Relaxed structures from a DFT study of N on O's site in amorphous In-Ga-Zn oxide (In:Ga:Zn = 2:2:1)

They can include metastable forms and reference structures, such as a clean host or a free molecule. Learned potentials proposed many of the starting structures, and made any amorphous part.

A periodic cell (Ga28In28NO97Zn14, charge -1), relaxed in HSE06:
168
Lattice="13.0712 0 0 0 13.0712 0 0 0 13.0712" pbc="T T T"
O 1.318 3.92 0.075
O 12.816 6.402 0.128
O 7.397 12.599 0.151
Ga 1.516 5.802 0.381
O 7.749 7.224 0.438
Ga 11.125 10.398 0.354
O 1.458 12.005 0.36
Ga 7.37 5.423 0.484
O 8.748 4.161 0.642
In 10.811 5.291 0.673
O 3.392 5.481 0.667
O 7.176 10.08 0.793
In 10.988 0.92 0.898
O 11.648 3.43 0.989
In 6.121 8.373 1.103
O 12.496 9.402 1.086
Ga 1.085 10.381 1.127
O 10.273 11.894 1.051
O 4.418 9.913 1.235
O 6.522 1.855 1.277
O 3.992 3.053 1.332
In 5.77 11.571 1.251
O 4.316 13.069 1.311
Ga 4.849 1.618 1.991
Zn 4.568 4.823 2.057
O 6.508 5.152 2.107
In 12.697 7.617 2.068
In 8.11 2.84 2.24
O 9.416 1.285 2.285
O 1.213 6.327 2.255
O 10.944 6.548 2.338
In 8.736 12.354 2.404
O 12.186 1.156 2.644
O 2.034 9.647 2.578
In 12.694 3.175 2.699
O 0.092 11.352 2.681
O 5.201 8.071 2.915
Ga 3.869 9.47 3.017
O 6.827 12.054 3.035
O 1.523 3.576 3.265
Ga 0.248 12.98 3.405
Ga 1.958 5.357 3.602
O 3.755 5.427 3.694
O 1.933 0.465 3.833
O 4.428 1.565 3.776
O 9.391 4.504 3.761
Ga 10.045 6.266 3.872
Ga 0.817 10.151 3.901
O 7.062 3.06 4.01
O 12.768 8.708 4.047
O 4.536 11.05 4.025
In 7.267 5.136 4.093
O 9.892 12.179 4.106
Zn 2.62 2.288 4.168
Zn 3.719 12.81 4.156
O 8.405 6.986 4.251
Zn 10.859 0.746 4.393
O 11.99 3.618 4.6
In 4.529 7.073 4.677
O 3.348 8.737 4.716
Ga 6.287 11.487 4.809
O 12.578 0.139 5.109
Zn 5.968 1.859 5.065
Ga 10.23 3.603 5.196
O 11.121 6.796 5.238
O 1.323 5.542 5.291
O 7.677 10.346 5.275
O 1.382 11.001 5.365
O 9.77 1.887 5.475
O 5.912 5.713 5.457
Ga 11.783 8.498 5.562
O 6.175 0.034 5.743
Zn 0.432 3.739 5.824
In 8.467 8.321 5.844
O 10.255 9.462 5.847
In 9.377 11.369 5.877
In 3.323 10.424 5.97
In 1.301 0.044 6.111
O 1.909 2.361 6.085
O 3.352 12.662 6.186
O 6.488 8.12 6.445
O 4.927 2.66 6.564
O 9.955 4.632 6.678
O 5.311 10.769 6.764
O 3.991 6.925 6.936
In 2.066 5.861 7.122
Ga 5.82 6.546 7.141
In 11.425 6.075 7.18
O 12.47 7.974 7.241
Ga 3.266 2.691 7.357
In 9.517 1.574 7.533
O 0.006 4.762 7.453
O 9.319 12.551 7.519
Ga 6.294 9.529 7.632
In 4.959 12.839 7.553
Zn 6.116 3.606 7.679
O 9.074 7.242 7.718
O 2.526 9.793 7.743
O 7.961 2.945 7.82
O 11.542 2.055 7.977
O 2.839 4.26 8.208
O 6.621 5.416 8.249
O 8.013 9.917 8.187
O 0.947 13.053 8.157
In 8.74 5.065 8.387
O 3.566 1.486 8.731
In 3.477 8.293 8.698
Ga 12.558 0.825 8.882
O 2.068 6.825 8.933
Ga 12.461 8.833 8.88
O 5.502 8.475 8.965
Ga 9.037 8.566 9.038
Zn 8.147 11.768 8.961
O 6.53 12.968 9.045
In 12.169 3.753 9.112
O 10.901 5.522 9.117
O 0.04 10.471 9.234
O 4.035 11.856 9.237
In 2.024 11.095 9.311
Zn 7.235 1.716 9.434
O 10.699 9.243 9.362
O 5.767 3.087 9.608
Zn 2.013 1.04 9.737
O 9.178 1.544 9.693
O 0.407 2.14 9.937
In 2.268 5.112 10.117
O 11.675 12.933 10.127
Zn 11.351 10.93 10.204
O 8.298 4.584 10.354
O 12.974 7.919 10.446
Zn 4.306 2.19 10.503
O 2.804 9.272 10.51
Ga 5.348 12.02 10.531
O 0.308 4.787 10.562
O 9.308 11.733 10.623
O 8.169 8.236 10.663
Zn 6.268 8.777 10.736
Ga 10.025 0.36 10.778
Ga 6.59 4.14 10.845
O 6.656 10.721 10.758
O 1.67 12.544 10.863
In 11.881 6.226 11.033
O 11.249 3.531 11.106
O 3.753 4.234 11.251
Ga 1.476 8.24 11.337
O 5.278 0.611 11.511
In 9.313 3.213 11.579
O 7.305 2.525 11.672
O 2.25 6.612 11.768
O 2.843 1.821 11.902
In 13.014 2.911 11.977
O 12.099 11.115 12.041
N 10.129 6.268 12.094
O 4.308 11.291 12.056
Ga 0.236 12.481 12.053
O 6.119 5.265 12.198
Zn 4.321 6.221 12.225
Ga 9.088 7.755 12.239
O 5.004 8.176 12.232
In 8.189 10.898 12.207
O 9.779 1.269 12.34
Ga 3.703 9.596 12.448
Ga 6.697 1.117 12.645
In 3.167 12.956 12.605
O 12.699 0.997 12.738
O 9.711 9.471 12.695
Ga 3.097 3.474 12.867
O 1.921 9.197 12.906
